Relaxed surfaces of Sc2BiTe (Pbcm)

Miller indices refer to the conventional cell with roughly a = 8.5 Å, b = 7.3 Å, c = 6.9 Å. A slab's termination, or an adsorbate's site, needn't be the most stable one. Unless it was free, the lattice is the bulk crystal's, which may come from another functional.

A (010) slab (8 Bi, 16 Sc and 8 Te atoms), relaxed in r2SCAN+rVV10:
32
Lattice="6.8576 0 0 0 8.4364 0 0 0 28.2909" pbc="T T F"
Bi 1.714 5.284 7.378
Te 1.714 1.049 7.469
Sc 0.123 3.194 8.751
Sc 3.306 3.194 8.751
Sc 0.131 7.354 8.763
Sc 3.298 7.354 8.763
Te 5.143 1.046 9.806
Bi 5.143 5.28 9.809
Bi 1.714 3.156 11.184
Te 1.714 7.389 11.186
Sc 3.448 1.055 12.32
Sc 6.839 1.055 12.32
Sc 3.45 5.269 12.33
Sc 6.836 5.269 12.33
Bi 5.143 3.151 13.54
Te 5.143 7.392 13.536
Te 1.714 1.045 14.755
Bi 1.714 5.285 14.751
Sc 0.021 3.167 15.961
Sc 3.408 3.167 15.961
Sc 0.019 7.382 15.971
Sc 3.41 7.382 15.971
Te 5.143 1.048 17.105
Bi 5.143 5.281 17.107
Bi 1.714 3.157 18.482
Te 1.714 7.39 18.485
Sc 3.56 1.082 19.528
Sc 6.727 1.082 19.528
Sc 3.552 5.243 19.54
Sc 6.734 5.243 19.54
Te 5.143 7.387 20.822
Bi 5.143 3.153 20.912

A (210) slab (12 Bi, 24 Sc and 12 Te atoms), relaxed in r2SCAN+rVV10:
48
Lattice="6.8576 0 0 0 16.8664 0 0 0 24.6586" pbc="T T F"
Bi 5.143 11.569 7.384
Bi 5.143 15.809 7.378
Te 5.143 3.202 7.462
Te 5.143 7.386 7.489
Sc 3.545 1.023 8.747
Sc 6.742 1.023 8.747
Sc 3.562 13.704 8.733
Sc 6.724 13.704 8.733
Sc 3.541 5.27 8.795
Sc 6.745 5.27 8.795
Sc 3.563 9.53 8.793
Sc 6.723 9.53 8.793
Bi 1.714 3.153 9.787
Te 1.714 7.41 9.829
Bi 1.714 15.788 9.808
Te 1.714 11.609 9.855
Bi 5.143 1.032 11.185
Bi 5.143 5.283 11.206
Te 5.143 9.507 11.198
Te 5.143 13.696 11.171
Sc 3.43 3.146 12.319
Sc 6.856 3.146 12.319
Sc 0.001 7.397 12.34
Sc 3.427 7.397 12.34
Sc 3.43 11.615 12.333
Sc 6.857 11.615 12.333
Sc 0.001 15.795 12.325
Sc 3.428 15.795 12.325
Te 1.714 1.036 13.461
Bi 1.714 5.26 13.453
Bi 1.714 9.511 13.474
Te 1.714 13.714 13.488
Te 5.143 3.134 14.83
Te 5.143 15.8 14.804
Bi 5.143 7.391 14.871
Bi 5.143 11.622 14.85
Sc 0.134 1.013 15.865
Sc 3.295 1.013 15.865
Sc 0.112 5.273 15.863
Sc 3.316 5.273 15.863
Sc 0.116 9.52 15.911
Sc 3.313 9.52 15.911
Sc 0.133 13.706 15.925
Sc 3.296 13.706 15.925
Te 1.714 3.158 17.169
Te 1.714 7.341 17.196
Bi 1.714 11.6 17.281
Bi 1.714 15.841 17.274

A (100) slab (8 Bi, 16 Sc and 8 Te atoms), relaxed in r2SCAN+rVV10:
32
Lattice="6.8576 0 0 0 7.3024 0 0 0 29.6817" pbc="T T F"
Te 1.714 4.095 7.279
Te 5.143 6.858 7.279
Sc 0 1.826 7.799
Sc 3.429 1.826 7.799
Sc 0 5.477 9.393
Sc 3.429 5.477 9.393
Bi 1.714 0.543 9.688
Bi 5.143 3.108 9.688
Bi 1.714 4.283 11.618
Bi 5.143 6.671 11.618
Sc 0 1.826 11.759
Sc 3.429 1.826 11.759
Sc 0 5.477 13.74
Sc 3.429 5.477 13.74
Te 1.714 0.603 13.839
Te 5.143 3.048 13.839
Te 1.714 4.254 15.842
Te 5.143 6.699 15.842
Sc 0 1.826 15.942
Sc 3.429 1.826 15.942
Sc 0 5.477 17.923
Sc 3.429 5.477 17.923
Bi 1.714 0.632 18.064
Bi 5.143 3.019 18.064
Bi 1.714 4.194 19.993
Bi 5.143 6.759 19.993
Sc 0 1.826 20.289
Sc 3.429 1.826 20.289
Sc 0 5.477 21.883
Sc 3.429 5.477 21.883
Te 1.714 0.444 22.403
Te 5.143 3.207 22.403

A (230) slab (20 Bi, 40 Sc and 20 Te atoms), relaxed in r2SCAN+rVV10:
80
Lattice="6.8576 0 0 0 29.2209 0 0 0 25.4553" pbc="T T F"
Bi 1.714 1.283 7.405
Bi 1.714 8.553 7.353
Te 5.143 13.185 7.394
Te 5.143 5.879 7.458
Sc 0.036 3.615 7.933
Sc 3.393 3.615 7.933
Sc 0.013 10.869 7.875
Sc 3.416 10.869 7.875
Bi 1.714 19.611 9.245
Te 5.143 16.928 9.339
Te 5.143 24.249 9.34
Te 1.714 26.876 9.438
Sc 0.014 7.268 9.477
Sc 3.414 7.268 9.477
Sc 3.563 14.501 9.593
Sc 6.724 14.501 9.593
Sc 0.146 0.083 9.711
Sc 3.283 0.083 9.711
Bi 1.714 12.214 9.733
Bi 5.143 2.343 9.793
Te 1.714 4.923 9.798
Bi 5.143 9.608 9.772
Sc 0.009 21.933 9.769
Sc 3.42 21.933 9.769
Sc 0.029 18.243 11.335
Sc 3.4 18.243 11.335
Te 1.714 15.831 11.485
Sc 3.449 25.631 11.451
Sc 6.837 25.631 11.451
Bi 5.143 20.595 11.611
Bi 1.714 23.252 11.647
Bi 5.143 13.295 11.704
Te 5.143 28.037 11.693
Sc 3.439 3.696 11.81
Sc 6.848 3.696 11.81
Te 5.143 6.15 11.782
Te 1.714 8.429 11.831
Sc 0.011 10.85 11.823
Sc 3.418 10.85 11.823
Bi 1.714 1.237 11.897
Sc 3.44 14.721 13.633
Sc 6.847 14.721 13.633
Te 5.143 17.142 13.624
Sc 0.01 21.876 13.646
Sc 3.419 21.876 13.646
Bi 5.143 24.334 13.558
Te 1.714 19.421 13.673
Bi 5.143 2.32 13.809
Bi 1.714 4.977 13.845
Bi 1.714 12.276 13.751
Te 1.714 26.755 13.762
Te 5.143 9.74 13.97
Sc 0.02 29.161 14.004
Sc 3.409 29.161 14.004
Sc 3.458 7.328 14.12
Sc 6.829 7.328 14.12
Sc 3.438 3.638 15.686
Sc 6.848 3.638 15.686
Bi 5.143 13.357 15.722
Bi 1.714 15.963 15.683
Te 5.143 20.648 15.657
Bi 1.714 23.228 15.663
Sc 3.575 25.488 15.745
Sc 6.712 25.488 15.745
Sc 0.134 11.07 15.862
Sc 3.295 11.07 15.862
Sc 3.443 18.303 15.978
Sc 6.843 18.303 15.978
Te 5.143 27.916 16.017
Te 1.714 1.322 16.115
Te 1.714 8.643 16.116
Bi 5.143 5.96 16.21
Sc 3.465 21.957 17.522
Sc 6.822 21.957 17.522
Sc 3.442 14.703 17.58
Sc 6.845 14.703 17.58
Te 1.714 19.692 17.997
Te 1.714 12.387 18.062
Bi 5.143 17.018 18.103
Bi 5.143 24.288 18.05

A (211) slab (16 Bi, 32 Sc and 16 Te atoms), relaxed in r2SCAN+rVV10:
64
Lattice="10.0176 0 0 -0.6287 13.0817 0 0 0 27.7866" pbc="T T F"
Sc 3.503 1.509 7.887
Sc 5.585 11.235 7.907
Bi 5.572 3.191 8.628
Bi 7.586 13.007 8.622
Te 0.207 9.639 8.734
Te 2.861 6.357 8.766
Bi 1.272 2.515 9.199
Sc 3.079 9.199 9.219
Sc 0.407 12.543 9.216
Sc 8.422 2.856 9.28
Te 8.634 5.723 9.321
Sc 5.735 6.029 9.304
Te 6.066 8.899 9.294
Bi 3.33 12.178 9.288
Sc 6.069 0.869 10.636
Sc 3.412 4.101 10.624
Sc 0.72 7.394 10.573
Sc 8.116 10.655 10.608
Te 8.094 2.521 12.077
Te 5.419 5.767 12.09
Bi 2.772 9.043 12.063
Bi 0.119 12.336 12.065
Sc 1.043 2.205 12.226
Sc 8.386 5.48 12.267
Sc 5.735 8.746 12.301
Sc 3.08 12.008 12.331
Te 1.32 5.139 12.502
Bi 8.684 8.413 12.517
Bi 6.025 11.698 12.527
Te 3.98 1.877 12.552
Sc 8.686 0.293 13.879
Sc 6.026 3.528 13.908
Sc 3.358 6.811 13.903
Sc 0.708 10.091 13.883
Te 0.714 1.944 15.235
Bi 8.058 5.204 15.26
Bi 5.399 8.489 15.269
Te 2.746 11.763 15.284
Sc 0.986 4.894 15.456
Sc 8.348 8.156 15.486
Sc 5.697 11.422 15.519
Sc 3.652 1.615 15.56
Te 6.618 1.299 15.71
Bi 3.946 4.566 15.721
Bi 1.294 7.859 15.724
Te 8.665 11.135 15.696
Sc 8.643 2.952 17.15
Sc 5.967 6.247 17.179
Sc 3.345 9.508 17.214
Sc 0.654 12.801 17.162
Sc 6.29 0.965 18.506
Bi 0.736 4.724 18.499
Te 8.017 8.004 18.493
Sc 8.348 10.873 18.482
Te 5.449 11.179 18.465
Bi 3.422 1.306 18.587
Sc 3.659 4.359 18.57
Sc 0.987 7.703 18.567
Te 1.205 10.546 19.021
Te 3.859 7.263 19.052
Bi 9.14 0.629 19.158
Bi 6.497 3.895 19.164
Sc 1.191 2.312 19.9
Sc 8.498 5.667 19.88

A (011) slab (12 Bi, 24 Sc and 12 Te atoms), relaxed in r2SCAN+rVV10:
48
Lattice="8.4364 0 0 0 10.0176 0 0 0 28.2343" pbc="T T F"
Bi 5.315 9.09 7.303
Te 1.039 9.199 7.442
Sc 3.257 1.085 7.965
Sc 7.31 1.112 7.998
Bi 5.288 3.354 7.982
Te 1.048 3.355 8.114
Sc 1.01 6.318 8.149
Sc 5.316 6.285 8.131
Bi 3.154 6.645 10.005
Te 7.39 6.652 10.057
Sc 3.199 3.67 10.244
Sc 7.362 3.688 10.245
Sc 5.288 8.737 10.332
Sc 1.037 8.727 10.369
Bi 3.162 0.745 10.817
Te 7.383 0.757 10.836
Bi 5.283 3.947 12.392
Te 1.046 3.95 12.381
Sc 1.072 1.017 12.88
Sc 5.256 1.011 12.893
Sc 3.17 5.983 12.919
Sc 7.379 5.979 12.932
Te 1.045 8.074 13.287
Bi 5.284 8.07 13.255
Te 7.391 1.315 14.948
Bi 3.152 1.319 14.979
Sc 1.057 3.41 15.302
Sc 5.266 3.406 15.315
Sc 3.181 8.378 15.342
Sc 7.364 8.372 15.354
Bi 3.153 5.442 15.842
Te 7.39 5.438 15.853
Te 1.054 8.631 17.398
Bi 5.275 8.644 17.418
Sc 3.149 0.652 17.902
Sc 7.399 0.661 17.866
Sc 1.075 5.701 17.989
Sc 5.237 5.719 17.99
Te 1.046 2.737 18.178
Bi 5.282 2.744 18.229
Sc 3.121 3.104 20.103
Sc 7.426 3.071 20.085
Te 7.389 6.034 20.12
Sc 1.126 8.277 20.236
Bi 3.149 6.035 20.252
Sc 5.18 8.304 20.269
Te 7.397 0.19 20.793
Bi 3.122 0.299 20.932
